Relaxed surfaces of CaB2O4 (P63)

Miller indices refer to the conventional cell with roughly a = 8.9 Å, c = 7.2 Å. A slab's termination, or an adsorbate's site, needn't be the most stable one. Unless it was free, the lattice is the bulk crystal's, which may come from another functional.

A (10-11) slab (32 B, 16 Ca and 64 O atoms), relaxed in r2SCAN with the first 43 atoms held:
112
Lattice="8.894 0 0 4.447 10.6176 0 0 0 25.4721" pbc="T T F"
O 10.147 6.488 10.725
O 2.425 4.387 10.795
O 0.878 1.756 11.165
B 8.955 7.209 11.223
O 7.641 0.582 11.292
O 5.437 1.57 11.279
O 5.77 6.841 11.315
B 6.744 5.741 11.444
Ca 6.444 9.004 11.365
Ca 11.342 9.002 11.367
B 4.447 0.499 11.539
Ca 4.445 3.6 11.456
Ca 8.894 3.965 11.462
B 11.095 5.676 11.505
O 3.124 1.152 11.676
O 3.457 6.423 11.711
O 8.016 6.299 11.891
B 8.833 1.041 12.038
O 9.444 8.147 12.263
O 6.243 4.732 12.391
O 5.005 10.441 12.661
O 10.543 5.33 12.811
O 9.227 10.526 12.856
O 8.344 2.031 13.03
B 8.945 9.135 13.261
O 7.496 8.942 13.433
O 3.596 4.078 13.661
Ca 4.449 6.493 13.748
O 11.931 9.371 13.675
Ca 2.45 1.089 13.839
Ca 6.446 1.091 13.837
B 6.683 4.508 13.786
O 1.398 3.157 13.885
O 8.122 4.227 13.858
B 2.15 4.431 13.859
B 4.447 9.831 13.914
B 8.843 2.975 14.068
Ca 8.894 6.48 14.113
O 5.857 3.376 14.326
O 5.298 8.67 14.341
O 6.469 5.792 14.499
O 9.666 8.859 14.5
B 6.744 8.849 14.704
O 3.906 7.76 7.394
O 2.067 0.656 7.539
O 9.051 5.846 7.888
B 4.444 8.816 7.952
Ca 4.096 1.394 8.24
O 7.534 4.001 8.15
O 5.83 8.969 8.151
B 8.796 4.616 8.311
O 12.523 10.002 8.254
O 3.081 4.37 8.438
O 8.112 9.669 8.365
B 6.673 10.173 8.379
Ca 11.137 6.785 8.471
Ca 6.987 6.896 8.47
Ca 9.139 1.461 8.727
B 11.243 10.104 8.755
B 4.33 4.711 8.947
O 5.283 3.699 9.04
O 9.695 3.787 9.042
O 10.397 9.03 8.977
O 6.421 0.774 9.128
B 6.764 3.87 9.391
B 2.213 3.758 9.474
O 4.492 5.944 9.458
B 8.877 9.22 9.49
O 2.641 2.366 9.656
O 1.888 0.067 9.845
O 8.347 7.927 10.042
O 7.014 5.121 10.116
O 7.233 2.746 10.22
O 4.178 8.208 10.295
B 6.688 1.441 10.531
O 8.957 10.15 10.535
B 2.148 1.311 10.6
B 4.449 6.919 10.693
B 4.478 3.567 14.788
B 11.097 8.716 14.776
O 11.46 7.319 14.934
O 8.925 0.176 14.995
O 10.759 5.059 15.171
O 3.95 2.323 15.34
O 8.463 2.465 15.397
O 6.988 10.056 15.388
O 7.221 7.736 15.581
O 4.404 4.615 15.824
B 6.653 6.428 15.821
B 10.972 6.319 15.916
B 8.916 1.221 15.978
O 5.577 0.629 16.11
O 11.413 9.378 16.139
B 6.783 0.104 16.468
B 4.296 5.771 16.484
O 5.331 6.667 16.502
O 9.645 6.659 16.486
O 1.295 1.438 16.678
B 4.565 1.777 16.658
O 7.491 5.624 16.701
Ca 4.859 9 16.701
Ca 8.603 9.306 16.671
Ca 2.376 3.534 16.905
O 7.823 0.824 17.013
B 8.871 5.584 16.989
O 3.07 6.13 16.999
Ca 7.225 3.299 17.14
B 2.214 0.51 17.269
O 3.536 0.968 17.345
O 5.164 2.7 17.445
O 9.318 4.502 17.619
O 6.334 10.01 17.929

A (10-10) slab (32 B, 16 Ca and 64 O atoms), relaxed in r2SCAN with the first 48 atoms held:
112
Lattice="7.3079 0 0 0 8.894 0 0 0 30.5472" pbc="T T F"
B 4.269 0 12.706
O 5.685 0 12.706
B 7.085 0 12.706
O 1.913 3.897 12.791
B 0.513 4.386 12.756
B 3.316 4.396 12.761
O 3.78 1.41 12.875
O 6.963 3.194 12.936
O 3.309 5.845 13.02
O 0.326 7.571 13.086
O 5.567 6.322 13.556
O 0.326 0.99 13.662
O 4.025 3.675 13.815
O 3.78 8.043 13.842
O 0.371 5.325 13.876
B 4.167 6.597 13.962
B 6.97 6.597 13.973
B 4.167 2.236 14.068
B 6.97 2.246 14.062
O 5.567 2.022 14.509
Ca 1.851 8.892 15.013
O 3.309 1.796 15.19
O 0.371 2.798 15.212
Ca 2.107 4.447 15.274
Ca 5.761 4.447 15.274
O 4.025 6.096 15.335
O 6.963 7.098 15.357
Ca 5.505 0.002 15.534
O 1.913 6.872 16.039
B 3.316 6.648 16.485
B 0.513 6.658 16.48
B 0.513 2.297 16.585
B 3.316 2.297 16.574
O 0.126 0.851 16.705
O 4.025 3.569 16.671
O 0.371 5.219 16.733
O 3.98 7.904 16.885
O 1.913 2.572 16.991
O 3.98 1.323 17.462
O 6.963 3.049 17.528
O 3.309 5.7 17.611
O 0.126 7.484 17.672
B 0.615 0 17.841
O 2.031 0 17.841
B 3.431 0 17.841
B 4.167 4.508 17.791
B 6.97 4.498 17.786
O 5.567 4.997 17.756
O 3.084 1.667 7.549
O 0.022 7.104 7.545
O 6.905 2.672 7.668
Ca 1.709 8.724 7.699
Ca 5.631 4.381 7.826
B 3.472 2.009 8.742
B 7.258 2.224 8.844
B 7.286 6.701 8.792
O 0.357 0.894 9.099
O 4.043 3.269 9.129
O 7.195 5.304 9.141
O 4.334 7.851 9.106
B 3.448 6.813 9.217
O 2.145 7.03 9.219
O 4.03 5.563 9.474
O 3.327 1.14 9.87
O 7.021 7.517 9.935
O 7.243 3.051 10.03
O 1.972 4.208 9.977
B 3.376 4.3 10.001
B 4.281 0.023 10.104
B 6.944 0.087 10.112
B 0.55 4.434 10.127
O 5.597 0.608 10.161
Ca 5.477 6.345 11.267
O 0.355 0.333 11.392
Ca 5.435 2.444 11.419
O 3.931 4.141 11.404
O 3.805 8.305 11.415
Ca 1.834 2.029 11.472
O 0.194 5.021 11.462
Ca 1.752 6.984 11.485
O 0.151 0.589 19.132
Ca 5.406 1.91 19.062
O 3.848 3.873 19.085
O 0.277 4.754 19.143
Ca 1.781 6.45 19.129
Ca 5.488 6.865 19.075
O 4.009 8.561 19.155
Ca 1.823 2.549 19.28
B 4.204 4.46 20.421
O 1.943 8.286 20.386
B 3.29 8.807 20.435
B 0.627 8.871 20.443
B 7.03 4.594 20.547
O 3.589 5.843 20.517
O 3.367 1.377 20.612
O 5.626 4.686 20.57
O 6.981 7.754 20.677
O 0.376 3.331 21.073
O 5.799 1.864 21.328
B 7.102 2.081 21.33
O 0.68 1.043 21.441
O 3.541 3.591 21.407
O 0.389 5.625 21.419
O 4.011 8 21.448
B 3.604 6.67 21.703
B 3.632 2.193 21.756
B 7.126 6.885 21.805
Ca 1.977 4.513 22.721
Ca 5.363 0.17 22.848
O 3.251 6.222 22.88
O 3.676 1.79 23.003
O 6.738 7.227 22.998

A (0001) slab (32 B, 16 Ca and 64 O atoms), relaxed in r2SCAN with the first 44 atoms held:
112
Lattice="8.894 0 0 -4.447 7.7025 0 0 0 28.4344" pbc="T T F"
O -0.558 3.83 11.635
O 1.41 5.304 11.635
O -0.851 6.271 11.635
O 3.457 1.612 11.835
O 5.77 2.188 11.835
O 4.114 3.903 11.835
O 1.649 0.061 11.88
O 8.016 1.398 11.88
O 3.675 6.244 11.88
B 0.061 2.518 12.022
B -2.297 6.391 12.022
B 2.236 6.496 12.022
B 0 5.135 12.124
Ca 4.449 0.26 13.36
O 0.55 2.482 13.422
Ca 2.448 3.72 13.36
Ca 6.444 3.722 13.36
O -2.572 5.985 13.422
O 2.022 6.937 13.422
O 0 5.135 13.54
Ca 0 0 13.616
O 2.651 0.084 14.818
O 7.496 2.254 14.818
B 0.051 2.512 14.825
O 3.194 5.365 14.818
B -2.297 6.402 14.825
B 2.246 6.491 14.825
B 0 5.135 14.94
O 5.298 1.431 15.289
O 3.037 2.398 15.289
O 5.005 3.873 15.289
O 0.772 1.459 15.534
O 0.333 3.8 15.489
O -1.323 5.514 15.489
O 0.99 6.091 15.489
O -3.569 6.305 15.534
O 2.798 7.641 15.534
B 2.211 1.206 15.676
B 6.744 1.312 15.676
B 4.386 5.185 15.676
B 4.447 2.567 15.778
Ca -1.997 3.98 17.014
Ca 1.999 3.983 17.014
Ca -0.002 7.442 17.014
O -1.35 2.363 7.642
O 3.076 5.352 7.642
O -1.726 7.691 7.642
B -0.031 2.515 7.848
B 2.285 6.419 7.848
B -2.254 6.472 7.848
B 0 5.135 7.863
O 5.327 1.468 8.003
O 3.055 2.355 8.003
O 0.489 3.853 7.958
O 4.959 3.879 8.003
O -1.354 5.353 7.958
O 0.865 6.199 7.958
O 0.815 1.501 8.124
O -3.555 6.246 8.124
O 2.74 7.658 8.124
B 2.266 1.223 8.327
B 6.702 1.351 8.327
B 4.373 5.129 8.327
B 4.447 2.567 8.366
Ca 2.199 3.826 9.68
Ca -2.233 3.885 9.68
Ca 0.034 7.694 9.68
O 2.367 0.762 9.778
O 7.051 1.669 9.778
O 3.924 5.272 9.778
Ca 0 0 9.932
O 4.447 2.567 9.895
B 2.188 1.206 11.183
B 6.755 1.292 11.183
O 1.246 2.336 11.16
B 4.398 5.205 11.183
O -3.047 5.455 11.16
O 1.801 7.613 11.16
B 4.447 2.567 11.295
O 2.442 0.782 17.061
O 6.996 1.724 17.061
O 3.903 5.196 17.061
Ca 0 0 17.246
O 4.447 2.567 17.213
B 2.268 1.192 18.487
B 6.728 1.368 18.487
B 4.345 5.143 18.487
O 6.163 0.017 18.567
O 1.381 2.357 18.567
B 4.447 2.567 18.642
O 5.797 5.328 18.567
O -0.466 3.798 18.844
O 1.391 5.4 18.844
O -0.925 6.208 18.844
O 1.612 0.043 19.095
O 8.051 1.374 19.095
O 3.678 6.285 19.095
O 3.571 1.464 19.156
O 5.841 2.36 19.156
O 3.93 3.878 19.156
B 0.117 2.452 19.367
B 0 5.135 19.359
B -2.382 6.375 19.367
B 2.265 6.578 19.367
Ca -1.992 3.981 20.555
Ca 1.996 3.987 20.555
Ca -0.004 7.437 20.555
Ca 0 0 20.749
O 0.385 2.398 20.781
O 0 5.135 20.782
O -2.562 6.17 20.781
O 2.178 6.836 20.781

A (20-21) slab (48 B, 24 Ca and 96 O atoms), relaxed in r2SCAN with the first 67 atoms held:
168
Lattice="8.894 0 0 4.447 16.5212 0 0 0 26.065" pbc="T T F"
B 8.894 7.848 10.996
O 9.772 15.84 10.983
O 4.447 13.53 11.088
O 1.796 2.53 11.19
O 5.437 15.699 11.151
O 6.096 3.231 11.396
O 3.889 11.236 11.354
O 8.561 11.447 11.383
O 7.641 14.767 11.48
O 8.894 9.1 11.656
B 4.447 14.769 11.741
O 12.019 15.431 11.661
O 9.745 6.885 11.773
Ca 8.896 4.633 11.909
O 5.219 7.115 11.863
B 8.833 15.443 12.04
B 2.297 7.172 12.059
B 6.658 7.123 12.152
Ca 4.447 4.738 12.259
B 8.894 10.339 12.309
Ca 6.895 12.711 12.256
Ca 10.891 12.712 12.254
O 2.572 8.6 12.353
O 5.7 10.124 12.455
O 8.043 2.318 12.602
B 2.236 2.765 12.583
O 3.897 0.177 12.661
O 3.675 2.522 12.741
B 6.597 2.716 12.676
O 7.098 5.84 12.745
B 4.508 10.967 12.695
O 2.022 4.21 12.845
O 10.217 10.647 12.9
O 9.452 14.488 13.02
O 5.845 1.518 13.11
O 2.798 6.407 13.208
O 6.872 8.156 13.195
O 4.78 14.631 13.178
B 4.396 1.404 13.342
B 11.191 9.646 13.376
O 7.904 10.379 13.41
O 4.997 12.189 13.38
O 1.41 1.867 13.457
B 6.648 9.605 13.454
O 3.569 10.319 13.62
O 6.322 3.766 13.688
Ca 6.446 16.066 13.727
Ca 11.344 16.065 13.729
B 8.894 2.221 13.835
B 2.246 5.243 13.895
B 6.597 5.201 13.973
Ca 4.447 7.971 13.963
B 4.498 13.444 14.007
Ca 8.892 7.623 14.074
O 11.943 13.317 14.233
O 7.484 13.801 14.324
O 5.325 5.783 14.39
B 8.894 14.313 14.403
O 8.894 3.474 14.495
O 9.884 5.643 14.558
O 10.69 8.995 14.597
O 8.336 1.18 14.762
O 4.114 1.391 14.79
O 6.096 9.696 14.803
O 3.194 4.711 14.887
O 7.571 5.375 15.068
O 8.894 15.566 15.063
O 7.62 0.824 7.566
B 8.722 1.516 7.964
O 8.901 2.832 7.978
O 10.844 13.456 7.98
O 8.85 5.273 8.116
O 7.433 8.337 8.295
Ca 3.96 14.507 8.284
O 5.282 0.466 8.357
O 0.844 0.625 8.535
B 6.605 0.639 8.64
Ca 9.208 14.832 8.736
B 8.962 4.037 8.792
Ca 7.014 6.195 8.799
Ca 1.798 6.224 8.925
B 8.433 8.921 8.924
B 2.099 0.914 9.047
O 2.658 2.147 9.005
O 5.677 3.774 9.073
O 8.33 10.258 9.245
O 3.633 12.341 9.22
B 11.073 12.784 9.186
O 8.104 12.641 9.361
O 6.388 14.237 9.39
O 11.611 15.913 9.414
O 1.371 4.168 9.548
B 6.783 12.911 9.541
B 4.677 4.531 9.6
O 9.459 8.11 9.581
O 10.289 11.583 9.636
O 6.872 1.745 9.717
O 4.871 5.898 9.673
O 7.221 16.451 9.745
O 4.464 8.342 9.82
O 7.923 3.934 9.936
B 8.874 11.46 9.894
B 2.308 3.2 9.989
B 6.695 3.163 9.992
O 5.898 11.955 10.026
O 3.596 3.952 10.236
Ca 6.248 9.566 10.226
Ca 11.463 9.639 10.289
O 10.776 13.818 10.323
Ca 4.584 1.456 10.372
B 4.403 12.297 10.417
B 6.67 15.299 10.483
B 4.393 7.17 10.574
B 11.051 15.24 10.585
Ca 8.689 1.055 10.842
O 3.009 6.792 10.857
O 7.499 7.324 10.91
B 8.899 4.718 15.115
Ca 8.813 11.097 15.238
O 9.739 13.342 15.166
O 5.225 13.601 15.277
B 11.178 13.678 15.411
B 4.427 5.274 15.48
Ca 2.427 2.637 15.638
B 6.661 13.532 15.56
B 4.535 0.28 15.749
Ca 6.205 2.682 15.746
O 11.513 15.023 15.68
Ca 4.565 11.242 15.761
O 1.336 0.127 15.853
O 8.045 8.948 16.041
B 11.12 9.21 15.989
B 8.901 0.878 16.145
O 3.846 6.653 16.233
O 3.697 8.996 16.212
B 6.608 9.265 16.162
O 10.989 10.681 16.196
O 7.136 12.335 16.15
O 5.842 0.536 16.252
O 4.993 4.463 16.429
B 4.46 7.866 16.449
O 5.82 7.954 16.511
B 6.845 16.067 16.514
O 9.373 4.469 16.57
O 11.562 12.847 16.657
O 6.884 14.695 16.665
O 3.476 0.323 16.847
O 9.396 2.137 16.791
O 10.329 8.423 16.829
B 11.198 16.021 16.84
O 8.097 0.127 17.016
B 8.681 3.3 17.04
B 10.862 11.731 17.04
Ca 10.559 6.277 17.091
O 6.228 10.262 17.104
Ca 6.864 5.785 17.213
B 8.865 8.513 17.27
Ca 4.282 14.3 17.436
O 7.458 3.457 17.489
B 6.479 11.668 17.499
Ca 8.999 14.054 17.582
O 8.558 7.207 17.696
O 5.317 12.349 17.787
O 10.765 15.277 17.926
O 9.91 11.813 18.018
O 8.789 9.647 18.234
B 8.723 10.969 18.278
O 7.649 11.786 18.436
